Relaxed structures from a DFT study of the reaction SiHCl3(g) → SiCl3* + H* (dissociative adsorption) at two neighbouring top atoms (bare Si and bare Si) on otherwise H-covered 4H-SiC(0001)

They can include metastable forms and reference structures, such as a clean host or a free molecule. Learned potentials proposed many of the starting structures, and made any amorphous part.

A slab (C48Cl3H23Si49), relaxed in r2SCAN+rVV10 with the first 36 atoms held:
123
Lattice="10.6518 0 0 -5.3259 9.2247 0 0 0 25" pbc="T T F"
H 1.775 0 6
H 7.101 0 6
H -0.888 1.538 6
H 4.438 1.538 6
H 1.775 3.075 6
H 7.101 3.075 6
H -0.888 4.612 6
H 4.438 4.612 6
H -3.551 6.15 6
H 1.775 6.15 6
H -0.888 7.687 6
H 4.438 7.687 6
C 1.775 0 7.08
C 7.101 0 7.08
C -0.888 1.538 7.08
C 4.438 1.538 7.08
C 1.775 3.075 7.08
C 7.101 3.075 7.08
C -0.888 4.612 7.08
C 4.438 4.612 7.08
C -3.551 6.15 7.08
C 1.775 6.15 7.08
C -0.888 7.687 7.08
C 4.438 7.687 7.08
Si 3.551 0 7.707
Si 8.877 0 7.707
Si 0.888 1.538 7.707
Si 6.213 1.538 7.707
Si -1.775 3.075 7.707
Si 3.551 3.075 7.707
Si 0.888 4.612 7.707
Si 6.213 4.612 7.707
Si -1.775 6.15 7.707
Si 3.551 6.15 7.707
Si -4.438 7.687 7.707
Si 0.888 7.687 7.707
C 3.549 0 9.591
C 8.879 0 9.589
C 0.889 1.536 9.591
C 6.212 1.536 9.587
C -1.774 3.075 9.587
C 3.549 3.073 9.589
C 0.887 4.611 9.587
C 6.213 4.614 9.587
C -1.777 6.152 9.589
C 3.552 6.15 9.587
C -4.437 7.689 9.591
C 0.886 7.689 9.587
Si 0.003 0 10.229
Si 5.321 0 10.226
Si 2.662 1.535 10.229
Si 7.988 1.538 10.218
Si 0.002 3.071 10.225
Si 5.326 3.075 10.218
Si -2.663 4.612 10.218
Si 2.663 4.613 10.218
Si 0 6.15 10.218
Si 5.328 6.154 10.226
Si -2.664 7.69 10.229
Si 2.663 7.687 10.218
C 0.003 0 12.126
C 5.318 0 12.12
C 2.661 1.534 12.126
C 7.988 1.538 12.102
C 0.004 3.069 12.119
C 5.327 3.076 12.103
C -2.663 4.612 12.103
C 2.663 4.613 12.102
C 0.001 6.15 12.103
C 5.33 6.156 12.12
C -2.665 7.69 12.126
C 2.662 7.687 12.103
Si 8.872 0 12.73
Si 6.214 1.539 12.732
Si 3.553 3.079 12.73
Si 8.875 3.075 12.732
Si 0.889 4.614 12.732
Si 6.215 4.611 12.732
Si -1.773 6.146 12.73
Si 3.549 6.15 12.732
Si 0.888 7.686 12.732
Si 3.544 0 12.767
Si 0.891 1.532 12.767
Si -4.435 7.693 12.767
C 8.868 0 14.602
C 6.217 1.539 14.611
C 3.555 3.082 14.602
C 8.873 3.077 14.611
C 0.887 4.617 14.61
C 6.214 4.608 14.611
C -1.771 6.143 14.602
C 3.548 6.147 14.61
C 0.891 7.685 14.611
C 3.548 0 14.68
C 0.888 1.536 14.679
C -4.437 7.689 14.68
Si 7.097 0 15.232
Si 9.737 1.537 15.239
Si 4.451 1.561 15.24
Si 1.79 3.098 15.239
Si 7.101 3.074 15.235
Si -0.886 4.609 15.231
Si 4.44 4.616 15.232
Si -3.536 6.127 15.24
Si 1.776 6.15 15.235
Si -0.875 7.664 15.24
Si 4.411 7.688 15.24
Si 1.775 0.001 15.338
H 7.098 0 16.722
H 9.648 1.518 16.719
H 4.48 1.647 16.719
H 7.103 3.071 16.725
H 1.85 3.166 16.719
H -0.886 4.609 16.722
H 4.44 4.615 16.722
H -3.478 6.061 16.72
H 1.779 6.147 16.724
H -0.847 7.58 16.72
H 4.322 7.706 16.719
Si 1.772 0.007 17.848
Cl 3.64 0.007 18.7
Cl 0.837 1.626 18.696
Cl 6.161 7.615 18.7

A slab (C48Cl3H23Si49), relaxed in r2SCAN+rVV10 with the first 36 atoms held:
123
Lattice="10.6518 0 0 -5.3259 9.2247 0 0 0 27.5" pbc="T T F"
H 1.775 0 6
H 7.101 0 6
H -0.888 1.538 6
H 4.438 1.538 6
H 1.775 3.075 6
H 7.101 3.075 6
H -0.888 4.612 6
H 4.438 4.612 6
H -3.551 6.15 6
H 1.775 6.15 6
H -0.888 7.687 6
H 4.438 7.687 6
C 1.775 0 7.08
C 7.101 0 7.08
C -0.888 1.538 7.08
C 4.438 1.538 7.08
C 1.775 3.075 7.08
C 7.101 3.075 7.08
C -0.888 4.612 7.08
C 4.438 4.612 7.08
C -3.551 6.15 7.08
C 1.775 6.15 7.08
C -0.888 7.687 7.08
C 4.438 7.687 7.08
Si 3.551 0 7.707
Si 8.877 0 7.707
Si 0.888 1.538 7.707
Si 6.213 1.538 7.707
Si -1.775 3.075 7.707
Si 3.551 3.075 7.707
Si 0.888 4.612 7.707
Si 6.213 4.612 7.707
Si -1.775 6.15 7.707
Si 3.551 6.15 7.707
Si -4.438 7.687 7.707
Si 0.888 7.687 7.707
C 3.55 0 9.589
C 8.877 0 9.588
C 0.888 1.537 9.589
C 6.213 1.537 9.588
C -1.775 3.075 9.588
C 3.55 3.075 9.588
C 0.887 4.612 9.588
C 6.213 4.613 9.588
C 3.551 6.15 9.589
C -1.776 6.15 9.588
C -4.438 7.688 9.589
C 0.888 7.688 9.588
Si 0 0 10.223
Si 5.325 0 10.223
Si 2.663 1.538 10.223
Si 7.989 1.537 10.222
Si 0 3.075 10.222
Si 5.325 3.075 10.222
Si -2.663 4.613 10.223
Si 2.663 4.612 10.222
Si 0 6.151 10.222
Si 5.326 6.15 10.223
Si -2.663 7.687 10.224
Si 2.663 7.687 10.222
C 0 0 12.115
C 5.325 0 12.114
C 2.663 1.537 12.115
C 7.989 1.537 12.111
C 0 3.074 12.113
C 5.325 3.075 12.11
C -2.663 4.613 12.111
C 2.663 4.612 12.11
C -0.001 6.151 12.109
C 5.326 6.151 12.114
C -2.663 7.688 12.115
C 2.663 7.688 12.111
Si 3.551 0 12.741
Si 8.875 0 12.742
Si 0.887 1.538 12.74
Si 6.214 1.538 12.739
Si -1.776 3.075 12.74
Si 3.552 3.076 12.741
Si 0.887 4.614 12.737
Si 6.214 4.612 12.74
Si -1.775 6.149 12.742
Si 3.55 6.15 12.739
Si -4.439 7.687 12.742
Si 0.888 7.686 12.74
C 3.549 0 14.636
C 8.876 0 14.627
C 0.888 1.536 14.634
C 6.214 1.538 14.62
C -1.776 3.076 14.621
C 3.551 3.076 14.624
C 0.886 4.614 14.617
C 6.212 4.612 14.621
C -1.775 6.149 14.627
C 3.55 6.149 14.621
C -4.438 7.689 14.638
C 0.888 7.687 14.621
Si 1.775 0.002 15.212
Si 7.099 0 15.244
Si 4.444 1.544 15.249
Si 1.777 3.084 15.24
Si 7.101 3.075 15.243
Si -0.887 4.611 15.245
Si 4.438 4.614 15.245
Si 1.775 6.149 15.242
Si 9.756 1.54 15.252
Si 7.104 6.141 15.251
Si -0.882 7.681 15.251
Si 4.429 7.685 15.251
H 7.095 0.001 16.734
H 4.466 1.551 16.737
H 9.74 1.557 16.739
H 1.772 3.111 16.727
H 7.101 3.075 16.733
H -0.881 4.607 16.735
H 4.438 4.615 16.735
H 1.774 6.145 16.732
H 7.098 6.115 16.738
H -0.858 7.675 16.738
H 4.409 7.667 16.738
Cl -3.555 9.213 17.301
Si 2.507 2.349 19.361
Cl 0.474 2.807 19.532
Cl 2.686 0.783 20.726

A slab (C48Cl3H23Si49, net moment 2 μB), relaxed in r2SCAN+rVV10 with the first 36 atoms held:
123
Lattice="10.6518 0 0 -5.3259 9.2247 0 0 0 27.5" pbc="T T F"
H 1.775 0 6
H 7.101 0 6
H -0.888 1.538 6
H 4.438 1.538 6
H 1.775 3.075 6
H 7.101 3.075 6
H -0.888 4.612 6
H 4.438 4.612 6
H -3.551 6.15 6
H 1.775 6.15 6
H -0.888 7.687 6
H 4.438 7.687 6
C 1.775 0 7.08
C 7.101 0 7.08
C -0.888 1.538 7.08
C 4.438 1.538 7.08
C 1.775 3.075 7.08
C 7.101 3.075 7.08
C -0.888 4.612 7.08
C 4.438 4.612 7.08
C -3.551 6.15 7.08
C 1.775 6.15 7.08
C -0.888 7.687 7.08
C 4.438 7.687 7.08
Si 3.551 0 7.707
Si 8.877 0 7.707
Si 0.888 1.538 7.707
Si 6.213 1.538 7.707
Si -1.775 3.075 7.707
Si 3.551 3.075 7.707
Si 0.888 4.612 7.707
Si 6.213 4.612 7.707
Si -1.775 6.15 7.707
Si 3.551 6.15 7.707
Si -4.438 7.687 7.707
Si 0.888 7.687 7.707
C 3.551 0 9.589
C 8.876 0 9.589
C 0.887 1.538 9.589
C 6.214 1.538 9.588
C -1.776 3.075 9.589
C 3.551 3.075 9.589
C 0.888 4.613 9.589
C 6.214 4.612 9.588
C 3.55 6.15 9.589
C -1.776 6.15 9.589
C -4.438 7.687 9.589
C 0.888 7.687 9.588
Si 5.327 0 10.223
Si 2.663 1.538 10.223
Si 7.989 1.538 10.224
Si -0.001 3.076 10.222
Si 5.327 3.075 10.222
Si -2.663 4.613 10.223
Si 2.663 4.613 10.223
Si 5.325 6.149 10.222
Si 0 6.151 10.223
Si -2.663 7.687 10.223
Si 2.663 7.687 10.224
Si 5.325 9.224 10.221
C 5.327 0.001 12.112
C 2.663 1.538 12.114
C 7.99 1.538 12.114
C -0.001 3.077 12.111
C 5.328 3.075 12.111
C -2.662 4.613 12.114
C 2.663 4.613 12.114
C 5.325 6.148 12.111
C -0.001 6.152 12.112
C -2.663 7.688 12.115
C 2.663 7.687 12.114
C 5.325 9.223 12.111
Si 3.551 0.001 12.74
Si 8.877 0 12.742
Si 0.886 1.537 12.732
Si 6.214 1.538 12.742
Si -1.775 3.076 12.742
Si 3.551 3.075 12.739
Si 0.887 4.613 12.739
Si 6.214 4.612 12.741
Si 3.551 6.15 12.742
Si -1.775 6.15 12.744
Si -4.439 7.687 12.738
Si 0.888 7.688 12.743
C 3.559 0.002 14.628
C 8.877 -0.001 14.628
C 0.877 1.536 14.618
C 6.215 1.538 14.627
C -1.775 3.076 14.628
C 3.561 3.075 14.625
C 0.883 4.621 14.626
C 6.215 4.613 14.626
C 3.55 6.149 14.627
C -1.775 6.152 14.629
C 0.888 7.689 14.628
C 6.209 7.679 14.625
Si 7.102 0.001 15.248
Si 9.76 1.538 15.248
Si 1.776 3.075 15.217
Si 7.102 3.076 15.246
Si 4.441 4.615 15.249
Si -3.55 6.148 15.249
Si 4.436 7.686 15.249
Si -3.551 9.223 15.218
Si 4.442 1.539 15.25
Si -0.889 4.613 15.251
Si 1.776 6.153 15.25
Si -0.885 7.687 15.251
H 7.108 0.003 16.739
H -0.885 1.538 16.74
H 4.443 1.543 16.742
H 7.101 3.075 16.737
H -0.89 4.611 16.742
H 4.443 4.613 16.74
H 7.101 6.147 16.74
H 1.775 6.154 16.74
H -0.886 7.691 16.742
H 4.432 7.681 16.739
H 1.691 1.194 17.79
Cl 1.873 3.784 19.045
Si 1.775 1.756 19.149
Cl 3.452 1.046 20.048
Cl 0.128 1.209 20.202

A slab (C48Cl3H23Si49), relaxed in r2SCAN+rVV10 with the first 36 atoms held:
123
Lattice="10.6518 0 0 -5.3259 9.2247 0 0 0 27.5" pbc="T T F"
H 1.775 0 6
H 7.101 0 6
H -0.888 1.538 6
H 4.438 1.538 6
H 1.775 3.075 6
H 7.101 3.075 6
H -0.888 4.612 6
H 4.438 4.612 6
H -3.551 6.15 6
H 1.775 6.15 6
H -0.888 7.687 6
H 4.438 7.687 6
C 1.775 0 7.08
C 7.101 0 7.08
C -0.888 1.538 7.08
C 4.438 1.538 7.08
C 1.775 3.075 7.08
C 7.101 3.075 7.08
C -0.888 4.612 7.08
C 4.438 4.612 7.08
C -3.551 6.15 7.08
C 1.775 6.15 7.08
C -0.888 7.687 7.08
C 4.438 7.687 7.08
Si 3.551 0 7.707
Si 8.877 0 7.707
Si 0.888 1.538 7.707
Si 6.213 1.538 7.707
Si -1.775 3.075 7.707
Si 3.551 3.075 7.707
Si 0.888 4.612 7.707
Si 6.213 4.612 7.707
Si -1.775 6.15 7.707
Si 3.551 6.15 7.707
Si -4.438 7.687 7.707
Si 0.888 7.687 7.707
C 3.551 0 9.589
C 8.877 0 9.589
C 0.888 1.537 9.589
C 6.214 1.537 9.588
C -1.775 3.075 9.589
C 3.551 3.075 9.589
C 0.887 4.612 9.589
C 6.214 4.612 9.588
C -1.776 6.15 9.588
C 3.55 6.15 9.588
C -4.439 7.687 9.589
C 0.888 7.688 9.588
Si 0 0 10.223
Si 5.327 0 10.222
Si 2.663 1.537 10.224
Si 7.989 1.537 10.224
Si 0 3.075 10.223
Si 5.327 3.075 10.222
Si -2.663 4.612 10.224
Si 2.663 4.612 10.223
Si 5.325 6.148 10.221
Si -0.001 6.151 10.221
Si -2.663 7.687 10.223
Si 2.663 7.687 10.224
C 0 0 12.114
C 5.328 0 12.111
C 2.665 1.537 12.116
C 7.99 1.537 12.114
C 0 3.074 12.114
C 5.328 3.075 12.111
C -2.662 4.612 12.114
C 2.662 4.612 12.114
C 5.324 6.146 12.109
C -0.002 6.153 12.109
C -2.664 7.687 12.113
C 2.664 7.687 12.114
Si 8.877 0 12.743
Si 0.892 1.538 12.742
Si 6.214 1.537 12.74
Si -1.775 3.074 12.743
Si 3.551 3.076 12.74
Si 0.886 4.615 12.734
Si 6.214 4.612 12.741
Si 3.551 6.149 12.742
Si -1.776 6.15 12.742
Si 0.888 7.688 12.741
Si 6.212 7.685 12.734
Si -1.775 9.223 12.739
C 8.878 0 14.628
C 0.887 1.538 14.637
C 6.215 1.537 14.624
C -1.774 3.074 14.63
C 3.558 3.075 14.629
C 0.879 4.627 14.616
C 6.214 4.611 14.626
C 3.549 6.148 14.628
C -1.777 6.151 14.628
C 0.888 7.689 14.626
C 6.205 7.673 14.617
C -1.768 9.223 14.627
Si 7.101 0.001 15.245
Si 4.443 1.536 15.248
Si 1.771 3.092 15.213
Si 7.101 3.074 15.246
Si -0.89 4.614 15.249
Si 7.1 6.147 15.247
Si 1.774 6.153 15.247
Si 4.436 7.686 15.249
Si -3.554 9.209 15.214
Si 9.761 1.536 15.255
Si 4.441 4.615 15.251
Si -0.886 7.685 15.25
H 7.1 0.002 16.736
H 4.456 1.531 16.738
H 9.759 1.532 16.745
H 7.098 3.073 16.737
H -0.881 4.613 16.739
H 4.443 4.614 16.742
H 1.77 6.146 16.738
H 7.097 6.152 16.738
H -0.885 7.687 16.741
H 4.444 7.688 16.739
H 1.825 1.598 17.403
Si 1.845 1.559 18.878
Cl 3.472 2.578 19.539
Cl -3.386 8.851 19.491
Cl 0.156 2.433 19.587
